Relaxed surfaces of CsXe34I (P-6m2)

Miller indices refer to the conventional cell with roughly a = 13.0 Å, c = 14.1 Å. A slab's termination, or an adsorbate's site, needn't be the most stable one. Unless it was free, the lattice is the bulk crystal's, which may come from another functional.

A (21-31) slab (3 Cs, 3 I and 102 Xe atoms), relaxed in r2SCAN+rVV10 with the first 44 atoms held:
108
Lattice="18.9718 0 0 -2.9266 26.1481 0 0 0 30.4434" pbc="T T F"
Xe 4.386 11.045 12.785
Xe 11.315 8.418 12.869
Xe 4.017 17.134 12.867
Xe 0.727 3.786 13.425
Xe 12.383 12.522 13.422
Xe 5.085 21.239 13.418
Xe 7.655 1.111 13.543
Xe 0.35 9.825 13.533
Xe 12.033 18.544 13.528
Xe 8.72 5.246 14.108
Xe 1.453 13.928 14.098
Xe 13.106 22.679 14.071
Xe 15.668 2.506 14.177
Xe 8.353 11.221 14.221
Xe 1.085 19.987 14.21
Xe 16.78 6.625 14.793
Xe 9.495 15.342 14.753
I 2.18 24.069 14.771
Xe 4.757 4.018 14.891
Xe 16.401 12.677 14.88
Xe 9.102 21.393 14.877
Cs 5.833 8.062 15.444
Xe 10.225 25.493 15.399
Xe -1.48 16.773 15.49
Xe 12.77 5.394 15.566
Xe 5.477 14.119 15.56
Xe -1.824 22.827 15.551
Xe 2.201 0.764 16.097
Xe 13.857 9.478 16.141
Xe 6.559 18.204 16.117
Xe 1.869 6.838 16.222
Xe 6.183 24.256 16.225
Xe 13.525 15.552 16.266
Xe 10.212 2.197 16.79
Xe 2.946 10.884 16.77
Xe 14.599 19.597 16.823
Xe 9.797 8.239 16.884
Xe 2.556 16.971 16.907
Xe 14.229 25.687 16.905
Xe 18.224 3.643 17.456
Xe 10.939 12.339 17.463
Xe 3.624 21.075 17.46
Xe 6.2 0.948 17.567
Xe 10.563 18.377 17.571
Xe 10.004 25.475 8.325
Xe 9.099 1.253 9.326
Xe 13.828 12.736 9.269
Xe 13.435 18.744 9.418
Xe 14.378 23.162 9.841
Xe 16.645 2.25 9.945
Xe 10.203 5.439 9.932
Xe 2.95 14.027 9.962
Xe 9.827 11.407 10.106
Xe -0.712 6.716 10.584
Xe 6.153 4.103 10.746
Xe 3.631 24.177 10.66
Xe -1.092 12.815 10.76
Xe 10.545 21.646 10.769
I 10.971 15.529 10.908
Xe -0.008 17 11.3
Xe 14.235 5.547 11.447
Xe -0.427 22.971 11.424
Xe 7.261 8.222 11.47
Xe 6.96 14.246 11.49
Cs 11.68 25.49 11.862
Xe 3.628 0.914 12.036
Xe 15.295 9.649 12.008
Xe 8.028 18.395 11.975
Xe 7.682 24.419 12.112
Xe 3.293 6.985 12.218
Xe 14.969 15.702 12.205
Xe 11.74 2.307 12.586
Xe 15.997 19.835 12.708
Xe 15.663 25.838 12.859
Xe -1.073 9.663 17.613
Xe 7.279 5.126 18.091
Xe -0.011 13.758 18.123
Xe 11.651 22.531 18.127
Xe 6.943 11.054 18.236
Xe 14.246 2.397 18.253
Xe -0.387 19.77 18.27
I 15.331 6.55 18.747
Xe 0.748 23.922 18.848
Xe 8.081 15.199 18.921
Xe 3.319 3.788 18.996
Xe 15.055 12.567 19.01
Xe 7.656 21.239 19.035
Cs 16.073 16.612 19.082
Xe 4.394 7.916 19.44
Xe 11.359 5.25 19.648
Xe 4.052 13.926 19.643
Xe 8.663 25.401 19.578
Xe 15.711 22.654 19.682
Xe 12.405 9.381 20.204
Xe 0.716 0.663 20.259
Xe 0.374 6.655 20.311
Xe 5.064 18.046 20.274
Xe 12.237 15.399 20.366
Xe 1.468 10.795 20.944
Xe 12.947 19.546 20.882
Xe 8.583 2.166 20.959
Xe 0.952 16.646 20.973
Xe 8.383 8.07 21.088
Xe 12.723 25.497 21.076
Xe 16.645 3.574 21.609
Xe 2.046 20.869 21.633
Xe 16.402 9.482 21.734
Xe -2.063 19.285 22.228

A (11-20) slab (2 Cs, 2 I and 68 Xe atoms), relaxed in r2SCAN+rVV10 with the first 24 atoms held:
72
Lattice="13.9193 0 0 0 22.328 0 0 0 27.2188" pbc="T T F"
Xe 6.96 0.026 12.537
Xe 3.486 4.957 12.527
Xe 10.434 4.957 12.527
Xe 6.96 7.431 12.512
Xe 0 7.487 12.515
Xe 3.435 12.391 12.512
Xe 10.485 12.391 12.512
Xe 0 14.846 12.507
Xe 3.494 19.848 12.536
Xe 10.425 19.848 12.536
Xe 6.96 14.871 12.556
Xe 0 22.323 12.583
Xe 0 11.159 14.636
Xe 3.435 1.227 14.707
Xe 10.485 1.227 14.707
Xe 0 3.682 14.712
Xe 6.96 3.707 14.662
Xe 3.494 8.684 14.683
Xe 10.425 8.684 14.683
Xe 6.96 11.19 14.682
Xe 3.486 16.121 14.692
Xe 10.434 16.121 14.692
Xe 6.96 18.595 14.707
Xe 0 18.651 14.703
Xe 0 0.089 8.139
Xe 6.96 0.132 8.131
Xe 3.46 4.98 8.137
Xe 10.46 4.98 8.137
Xe 6.96 7.5 8.143
Xe 0 7.89 8.108
Xe 6.96 14.842 8.059
Xe 3.487 19.811 8.101
Xe 10.432 19.811 8.101
Xe 3.274 12.179 8.182
Xe 10.646 12.179 8.182
Xe 0 14.832 8.218
Xe 6.96 11.19 10.348
Xe 3.505 16.078 10.337
Xe 10.414 16.078 10.337
Xe 6.96 18.627 10.344
Xe 3.493 1.254 10.389
Xe 10.426 1.254 10.389
Xe 0 3.8 10.359
I 6.96 3.804 10.437
Xe 3.462 8.646 10.422
Xe 10.457 8.646 10.422
Xe 0 18.622 10.363
Cs 0 11.087 10.691
Cs 0 22.251 16.528
Xe 3.493 12.419 16.83
Xe 10.426 12.419 16.83
I 6.96 14.968 16.782
Xe 3.462 19.81 16.797
Xe 10.457 19.81 16.797
Xe 6.96 0.026 16.871
Xe 3.505 4.914 16.882
Xe 10.414 4.914 16.882
Xe 0 7.458 16.856
Xe 6.96 7.463 16.875
Xe 0 14.964 16.859
Xe 3.274 1.015 19.037
Xe 10.646 1.015 19.037
Xe 0 3.668 19.001
Xe 3.487 8.647 19.118
Xe 10.432 8.647 19.118
Xe 0 11.253 19.079
Xe 6.96 11.296 19.087
Xe 3.46 16.144 19.082
Xe 10.46 16.144 19.082
Xe 6.96 18.664 19.076
Xe 0 19.054 19.111
Xe 6.96 3.678 19.16

A (10-13) slab (3 Cs, 3 I and 102 Xe atoms), relaxed in r2SCAN+rVV10 with the first 39 atoms held:
108
Lattice="12.8911 0 0 6.4455 36.2693 0 0 0 29.8798" pbc="T T F"
Xe 10.766 28.851 12.474
Xe 15.016 28.851 12.474
Xe 6.446 18.322 13.033
Xe 10.741 18.298 13.043
Xe 15.041 18.298 13.043
Xe 12.891 8.926 13.121
Xe 4.296 8.973 13.166
Xe 8.595 8.973 13.166
Xe 6.446 34.739 13.747
Xe 10.762 34.698 13.764
Xe 15.02 34.698 13.764
Xe 8.586 25.387 13.859
Xe 12.891 25.38 13.852
Xe 17.196 25.387 13.859
Xe 2.125 5.527 14.533
Xe 10.766 5.527 14.533
Xe 4.276 14.899 14.456
Xe 8.615 14.899 14.456
I 12.891 14.886 14.461
Xe 6.446 5.526 14.589
Xe 8.642 31.307 15.173
Cs 12.891 31.302 15.175
Xe 17.14 31.307 15.173
Xe 6.446 21.941 15.346
Xe 10.741 21.942 15.281
Xe 15.041 21.942 15.281
Xe 6.446 11.449 15.889
Xe 2.125 11.46 15.885
Xe 10.766 11.46 15.885
Xe 4.305 2.102 16.012
Xe 8.586 2.102 16.012
Xe 12.891 2.102 16.021
Xe 6.446 27.866 16.603
Xe 10.771 27.902 16.588
Xe 15.011 27.902 16.588
Xe 12.891 18.501 16.721
Xe 4.32 18.542 16.759
Xe 8.571 18.542 16.759
Xe 12.891 34.886 17.405
Xe 1.296 3.389 8.216
Xe 10.693 19.366 8.732
Xe 15.091 19.366 8.733
Xe 8.593 28.732 8.672
Xe 12.893 28.72 8.663
Xe 17.193 28.727 8.669
Xe 2.104 8.591 9.389
Xe 10.789 8.659 9.399
Xe 6.444 8.763 9.361
Xe 6.417 35.694 9.397
Xe 15.009 35.74 9.435
Xe 10.705 35.821 9.409
Xe 10.716 25.244 10.109
Xe 15.07 25.244 10.109
Xe 4.29 15.844 10.198
Xe 8.599 15.847 10.196
Xe 12.891 15.852 10.195
I 6.448 25.508 10.437
Xe 4.266 5.283 10.839
Xe 8.664 5.292 10.799
Xe 8.605 32.315 10.923
Xe 17.169 32.298 10.933
Xe 12.881 32.262 11.041
Cs 12.884 5.597 11.313
Xe 15.012 12.363 11.645
Xe 4.34 21.823 11.574
Xe 8.553 21.823 11.574
Xe 12.892 21.768 11.571
Xe 6.445 12.402 11.665
Xe 10.767 12.377 11.659
Xe 10.799 1.949 12.224
Xe 2.114 1.934 12.274
Xe 6.453 1.889 12.31
Xe 6.447 28.969 12.486
Xe 4.301 7.954 17.341
Xe 12.893 7.995 17.342
Xe 8.591 7.952 17.355
Xe 8.591 34.938 17.471
Xe 17.192 34.939 17.472
Xe 8.571 24.39 18.038
Xe 17.211 24.391 18.039
Xe 12.89 24.439 18.077
Xe 6.444 15.083 18.202
Xe 10.738 15.114 18.182
Xe 15.042 15.116 18.181
I 6.453 4.359 18.583
Xe 10.714 4.515 18.781
Xe 2.179 4.558 18.83
Xe 10.766 31.501 18.886
Xe 15.017 31.502 18.886
Cs 6.445 20.739 19.028
Xe 6.446 31.492 18.982
Xe 10.655 21.046 19.551
Xe 15.127 21.046 19.551
Xe 4.292 11.601 19.689
Xe 8.585 11.603 19.69
Xe 12.889 11.668 19.679
Xe 4.323 1.039 20.271
Xe 8.571 1.032 20.276
Xe 12.894 1.081 20.323
Xe 8.591 27.935 20.434
Xe 17.193 27.938 20.434
Xe 12.892 28.034 20.45
Xe 12.89 17.583 21.005
Xe 4.343 17.673 20.964
Xe 8.546 17.673 20.964
Xe 6.398 7.952 21.086
Xe 10.789 8.109 21.151
Xe 6.448 23.854 21.75

A (21-30) slab (3 Cs, 3 I and 102 Xe atoms), relaxed in r2SCAN+rVV10 with the first 41 atoms held:
108
Lattice="13.9193 0 0 0 34.1066 0 0 0 29.0116" pbc="T T F"
Xe 6.96 28.412 11.939
Xe 3.435 3.239 12.41
Xe 10.485 3.239 12.41
Xe 3.486 14.626 12.382
Xe 10.434 14.626 12.382
Xe 0 9.745 13.322
Xe 6.96 9.745 13.322
Xe 6.96 21.098 13.301
Xe 0 21.153 13.294
Xe 0 32.53 13.333
Xe 6.96 32.476 13.347
Xe 3.494 7.307 13.791
Xe 10.425 7.307 13.791
Xe 3.486 18.671 13.784
Xe 10.434 18.671 13.784
Xe 3.486 30.043 13.799
Xe 10.434 30.043 13.799
Cs 0 2.436 14.728
Xe 6.96 2.436 14.728
Xe 6.96 13.831 14.725
Xe 0 25.16 14.682
Xe 6.96 25.199 14.722
Xe 0 13.809 14.777
Xe 3.435 0.026 15.192
Xe 10.485 0.026 15.192
Xe 3.494 11.37 15.198
Xe 10.425 11.37 15.198
Xe 3.494 22.738 15.196
Xe 10.425 22.738 15.196
Xe 0 6.453 16.115
Xe 6.96 17.847 16.117
Xe 0 29.234 16.135
I 6.96 29.234 16.135
Xe 6.96 6.486 16.159
Xe 0 17.832 16.17
Xe 3.435 4.043 16.583
Xe 10.485 4.043 16.583
Xe 3.435 15.42 16.629
Xe 10.485 15.42 16.629
Xe 3.486 26.807 16.602
Xe 10.434 26.807 16.602
Xe 2.564 25.051 8.089
Xe 11.355 25.051 8.089
Xe 0 20.718 8.888
Xe 0 8.893 8.998
Xe 6.96 8.922 8.952
Xe 6.96 20.323 8.985
Xe 0 31.64 8.98
Xe 6.96 31.661 8.972
Xe 3.472 6.348 9.444
Xe 10.448 6.348 9.444
Xe 3.522 29.121 9.44
Xe 10.398 29.121 9.44
Xe 3.452 17.87 9.468
Xe 10.468 17.87 9.468
Xe 6.96 24.464 10.262
Xe 6.96 1.694 10.384
Xe 0 13.054 10.399
Xe 6.96 13.102 10.39
Xe 0 1.652 10.48
Xe 3.492 10.54 10.918
Xe 10.427 10.54 10.918
Xe 3.496 33.266 10.927
Xe 10.424 33.266 10.927
Xe 3.484 21.932 10.967
Xe 10.435 21.932 10.967
Cs 0 24.216 11.01
Xe 0 28.325 11.782
Xe 6.96 5.699 11.889
Xe 0 17.124 11.874
I 6.96 17.16 11.923
Xe 0 5.668 11.954
Xe 3.47 25.954 12.353
Xe 10.449 25.954 12.353
Xe 0 10.563 17.524
Xe 6.96 10.648 17.533
Xe 0 21.967 17.541
Xe 6.96 33.319 17.521
Xe 0 33.402 17.491
Xe 6.96 21.951 17.573
Xe 3.467 8.107 17.976
Xe 10.452 8.107 17.976
Xe 3.501 19.469 18.047
Xe 10.418 19.469 18.047
Xe 3.483 30.861 18.013
Xe 10.436 30.861 18.013
Cs 0 14.45 18.632
Xe 0 3.289 18.906
Xe 6.96 3.332 18.968
Xe 6.96 14.617 19.049
Xe 6.96 26.061 19.037
Xe 0 26.081 19.052
Xe 3.486 0.797 19.543
Xe 10.433 0.797 19.543
Xe 3.364 12.07 19.549
Xe 10.555 12.07 19.549
Xe 3.477 23.529 19.568
Xe 10.442 23.529 19.568
I 6.96 7.519 20.16
Xe 0 18.765 20.416
Xe 0 7.461 20.465
Xe 6.96 18.686 20.522
Xe 6.96 30.181 20.484
Xe 0 30.263 20.494
Xe 3.522 4.969 20.878
Xe 10.398 4.969 20.878
Xe 3.245 16.107 20.862
Xe 10.674 16.107 20.862

A (10-12) slab (2 Cs, 2 I and 68 Xe atoms), relaxed in r2SCAN+rVV10 with the first 29 atoms held:
72
Lattice="12.8911 0 0 0 26.3114 0 0 0 28.5103" pbc="T T F"
Xe 4.296 11.317 12.13
Xe 8.595 11.317 12.13
Xe 6.446 24.467 12.17
Xe 6.446 4.206 12.446
I 0 17.361 12.446
Xe 4.276 17.374 12.438
Xe 8.615 17.374 12.438
Xe 2.125 8.139 14.041
Xe 10.766 8.139 14.041
Xe 6.446 8.147 14.096
Xe 0 21.297 14.086
Xe 4.32 21.343 14.117
Xe 8.571 21.343 14.117
Xe 0 1.048 14.414
Xe 4.317 1.01 14.438
Xe 8.574 1.01 14.438
Xe 2.125 14.213 14.408
Xe 6.446 14.203 14.414
Xe 10.766 14.213 14.408
Xe 6.446 18.143 16.042
Xe 2.141 18.15 16.047
Xe 10.75 18.15 16.047
Xe 0 5.003 16.066
Xe 4.305 5.001 16.057
Xe 8.586 5.001 16.057
Xe 0 11.045 16.383
Xe 2.197 24.205 16.38
Cs 6.446 24.201 16.383
Xe 10.694 24.205 16.38
Xe 0 17.646 8.037
Xe 2.095 4.793 8.105
Xe 10.796 4.793 8.105
Xe 0 23.657 8.317
Xe 2.112 10.356 8.487
Xe 10.779 10.356 8.487
Xe 4.287 1.342 10.004
Xe 8.604 1.342 10.004
Xe 0 1.368 9.99
Xe 6.446 14.459 10.019
Xe 2.13 14.459 10.06
Xe 10.761 14.459 10.06
Xe 2.149 20.503 10.445
Xe 6.446 20.537 10.385
Xe 10.742 20.503 10.445
Xe 4.312 7.394 10.506
Xe 8.579 7.394 10.506
Cs 0 7.648 10.851
Xe 2.145 24.466 12.033
Xe 10.746 24.466 12.033
Xe 0 11.366 12.114
Xe 2.118 4.251 12.396
Xe 10.773 4.251 12.396
Xe 4.299 10.995 16.409
Xe 8.592 10.995 16.409
Xe 6.446 1.799 18.003
Xe 2.129 1.855 18.086
Xe 10.763 1.855 18.086
Xe 0 15.015 18.146
Xe 4.294 14.955 18.116
Xe 8.597 14.955 18.116
I 6.446 7.674 18.17
Xe 4.345 21.098 18.339
Xe 8.546 21.098 18.339
Xe 2.171 7.879 18.414
Xe 10.72 7.879 18.414
Xe 0 21.079 18.473
Xe 4.315 25.004 20.02
Xe 8.576 25.004 20.02
Xe 6.446 11.616 20.1
Xe 4.297 4.679 20.427
Xe 8.594 4.679 20.427
Xe 6.446 17.933 20.449

A (10-11) slab (2 Cs, 2 I and 68 Xe atoms), relaxed in r2SCAN+rVV10 with the first 40 atoms held:
72
Lattice="12.8911 0 0 6.4455 17.8433 0 0 0 34.0111" pbc="T T F"
Xe 2.197 3.876 12.521
Cs 6.446 3.873 12.524
Xe 10.694 3.876 12.521
Xe 6.446 8.088 12.759
Xe 10.741 8.151 12.776
Xe 15.041 8.151 12.776
Xe 4.32 11.638 13.967
Xe 8.571 11.638 13.967
Xe 12.891 11.631 13.976
Xe 8.586 15.896 14.211
Xe 12.891 15.887 14.208
Xe 17.196 15.896 14.211
Xe 12.891 1.545 15.427
Xe 4.325 1.57 15.397
Xe 8.566 1.57 15.397
Xe 4.32 5.785 15.631
Xe 8.571 5.785 15.631
Xe 12.891 5.811 15.68
Xe 6.446 9.302 16.879
Xe 10.741 9.286 16.899
Xe 15.041 9.286 16.899
Xe 10.741 13.558 17.112
Xe 15.041 13.558 17.112
Xe 6.446 13.588 17.17
Xe 12.891 17.06 18.33
Xe 8.574 17.032 18.365
Xe 17.208 17.032 18.365
Xe 2.141 3.491 18.572
Xe 6.446 3.496 18.58
Xe 10.75 3.491 18.572
Xe 4.276 6.983 19.77
Xe 8.615 6.983 19.77
I 12.891 6.974 19.782
Xe 12.891 11.231 20.027
Xe 4.32 11.285 20.041
Xe 8.571 11.285 20.041
Cs 6.446 14.732 21.233
Xe 10.694 14.735 21.229
Xe 15.088 14.735 21.229
Xe 12.891 1.103 21.468
Xe 8.634 16.172 8.108
Xe 17.165 16.359 8.11
Xe 2.108 2.64 8.262
Xe 6.485 2.608 8.374
Xe 8.569 6.118 9.649
Xe 12.878 6.159 9.556
Xe 4.333 6.115 9.653
Xe 4.328 10.475 9.803
Xe 8.561 10.479 9.801
Xe 12.893 10.457 9.767
Xe 15.054 13.989 11.028
Xe 10.736 13.968 11.061
I 6.441 14.025 11.189
Xe 4.317 0.421 11.308
Xe 8.575 0.431 11.331
Xe 12.892 0.399 11.289
Xe 4.293 1.183 21.498
Xe 8.6 1.183 21.496
Xe 2.131 4.665 22.695
Xe 10.762 4.661 22.733
Xe 6.448 4.651 22.79
Xe 15.021 8.939 22.946
Xe 6.44 8.899 22.982
Xe 10.747 8.929 22.969
Xe 8.549 12.46 24.134
Xe 17.222 12.457 24.141
Xe 12.887 12.471 24.227
Xe 8.573 16.684 24.384
Xe 17.221 16.695 24.39
Xe 12.895 16.789 24.489
Xe 12.952 2.409 25.726
Xe 4.19 6.613 26.004

A (30-32) slab (4 Cs, 4 I and 136 Xe atoms), relaxed in r2SCAN+rVV10 with the first 72 atoms held:
144
Lattice="12.8911 0 0 0 47.3527 0 0 0 32.7102" pbc="T T F"
Xe 2.141 1.599 14.702
Xe 6.446 1.59 14.7
Xe 10.75 1.599 14.702
Xe 0 9.495 14.719
Xe 4.32 9.461 14.675
Xe 8.571 9.461 14.675
Xe 2.15 17.374 14.702
Xe 10.741 17.374 14.702
Xe 0 25.292 14.714
Xe 4.305 25.286 14.707
Xe 8.586 25.286 14.707
Xe 2.125 33.217 14.718
Xe 6.446 33.161 14.714
Xe 10.766 33.217 14.718
Xe 0 41.01 14.711
Xe 4.296 41.075 14.716
Xe 8.595 41.075 14.716
Xe 6.446 17.414 14.753
Xe 4.325 5.274 15.221
Xe 8.566 5.274 15.221
Xe 2.17 28.939 15.242
Xe 10.721 28.939 15.242
Xe 2.125 44.722 15.245
Xe 10.766 44.722 15.245
Xe 0 5.256 15.255
Xe 2.15 13.136 15.278
Xe 6.446 13.148 15.255
Xe 10.741 13.136 15.278
Xe 0 21.04 15.255
Xe 4.317 21.019 15.294
Xe 8.574 21.019 15.294
I 6.446 28.932 15.255
Cs 0 36.824 15.255
Xe 4.249 36.827 15.251
Xe 8.642 36.827 15.251
Xe 6.446 44.717 15.255
Xe 2.141 7.747 17.989
Xe 10.75 7.747 17.989
Xe 6.446 7.753 17.996
Xe 0 15.622 17.995
Xe 4.32 15.678 17.999
Xe 8.571 15.678 17.999
Xe 2.15 23.536 17.997
Xe 6.446 23.471 17.992
Xe 10.741 23.536 17.997
Xe 0 31.404 17.982
Xe 4.305 31.413 17.983
Xe 8.586 31.413 17.983
Xe 2.125 39.275 17.957
Xe 6.446 39.309 18.001
Xe 10.766 39.275 17.957
Xe 0 47.227 18.035
Xe 4.296 47.187 17.984
Xe 8.595 47.187 17.984
Xe 6.446 3.501 18.537
I 0 11.393 18.537
Xe 4.276 11.4 18.524
Xe 8.615 11.4 18.524
Xe 2.197 19.288 18.533
Cs 6.446 19.285 18.537
Xe 10.694 19.288 18.533
Xe 0 27.178 18.537
Xe 4.32 27.183 18.527
Xe 8.571 27.183 18.527
Xe 2.12 35.088 18.502
Xe 6.446 35.07 18.537
Xe 10.771 35.088 18.502
Xe 0 42.962 18.537
Xe 2.129 3.48 18.576
Xe 10.762 3.48 18.576
Xe 4.295 42.95 18.56
Xe 8.596 42.95 18.56
Xe 6.446 6.209 8.482
Xe 6.446 10.702 11.151
Xe 0 3.439 11.325
Xe 4.329 3.365 11.34
Xe 8.562 3.365 11.34
Xe 2.143 11.218 11.322
Xe 10.748 11.218 11.322
Xe 0 19.134 11.331
Xe 4.29 19.072 11.347
Xe 8.601 19.072 11.347
Xe 6.446 26.955 11.341
Xe 4.296 34.869 11.322
Xe 8.596 34.869 11.322
Xe 6.446 42.812 11.334
Xe 0 34.903 11.446
Xe 2.108 42.864 11.369
Xe 10.783 42.864 11.369
Xe 2.312 7.03 11.817
Xe 10.58 7.03 11.817
Xe 4.33 14.811 11.895
Xe 8.561 14.811 11.895
Xe 0 14.892 11.906
Xe 2.166 22.844 11.888
Xe 10.725 22.844 11.888
Xe 0 30.604 11.891
Xe 4.295 30.638 11.928
Xe 8.596 30.638 11.928
Xe 6.446 38.565 11.919
Xe 4.272 46.514 11.892
Xe 8.619 46.514 11.892
Xe 6.446 22.736 11.953
Xe 2.125 38.556 12.004
Xe 10.766 38.556 12.004
I 0 46.709 12.021
Cs 6.446 6.737 12.369
Xe 2.149 13.883 21.313
Xe 6.446 13.882 21.33
Xe 10.742 13.883 21.313
Xe 0 21.768 21.326
Xe 4.337 21.777 21.253
Xe 8.554 21.777 21.253
Xe 0 37.603 21.339
Xe 4.315 37.65 21.318
Xe 8.576 37.65 21.318
Xe 0 5.862 21.361
Xe 4.298 5.977 21.361
Xe 8.593 5.977 21.361
Xe 2.188 29.666 21.351
Xe 10.703 29.666 21.351
Xe 2.135 45.46 21.399
Xe 6.446 45.479 21.351
Xe 10.757 45.46 21.399
Cs 0 1.532 21.5
Xe 4.248 1.712 21.814
Xe 8.643 1.712 21.814
Xe 4.335 17.59 21.809
Xe 8.556 17.59 21.809
I 6.446 41.412 21.768
Xe 2.125 9.631 21.889
Xe 10.767 9.631 21.889
Xe 6.446 9.671 21.907
Xe 0 17.556 21.903
Xe 2.151 25.431 21.922
Xe 10.74 25.431 21.922
Xe 6.446 25.546 21.907
Xe 0 33.361 21.892
Xe 4.303 33.377 21.895
Xe 8.589 33.377 21.895
Xe 2.179 41.282 21.913
Xe 10.712 41.282 21.913
Xe 2.105 3.93 24.624
Xe 10.786 3.93 24.624

A (10-10) slab (1 Cs, 1 I and 34 Xe atoms), relaxed in r2SCAN+rVV10 with the first 18 atoms held:
36
Lattice="12.8911 0 0 0 13.9193 0 0 0 27.544" pbc="T T F"
Xe 2.197 0 11.906
Cs 6.446 0 11.911
Xe 10.694 0 11.906
Xe 2.15 6.96 11.937
Xe 6.446 6.96 11.911
Xe 10.741 6.96 11.937
Xe 4.32 3.435 13.138
Xe 8.571 3.435 13.138
Xe 4.32 10.485 13.138
Xe 8.571 10.485 13.138
Xe 0 3.486 13.161
Xe 0 10.434 13.161
Xe 0 0 15.633
Xe 4.325 0 15.593
Xe 8.566 0 15.593
I 0 6.96 15.633
Xe 4.276 6.96 15.618
Xe 8.615 6.96 15.618
Xe 0 6.96 8.05
Xe 4.302 0 8.187
Xe 8.589 0 8.187
Xe 2.144 3.501 9.382
Xe 6.446 3.474 9.44
Xe 10.747 3.501 9.382
Xe 2.144 10.418 9.382
Xe 6.446 10.446 9.44
Xe 10.747 10.418 9.382
Xe 2.151 3.46 16.921
Xe 10.74 3.46 16.921
Xe 2.151 10.46 16.921
Xe 10.74 10.46 16.921
Xe 6.446 3.533 16.952
Xe 6.446 10.387 16.952
Xe 6.446 0 19.437
Xe 2.225 6.96 19.449
Xe 10.666 6.96 19.449
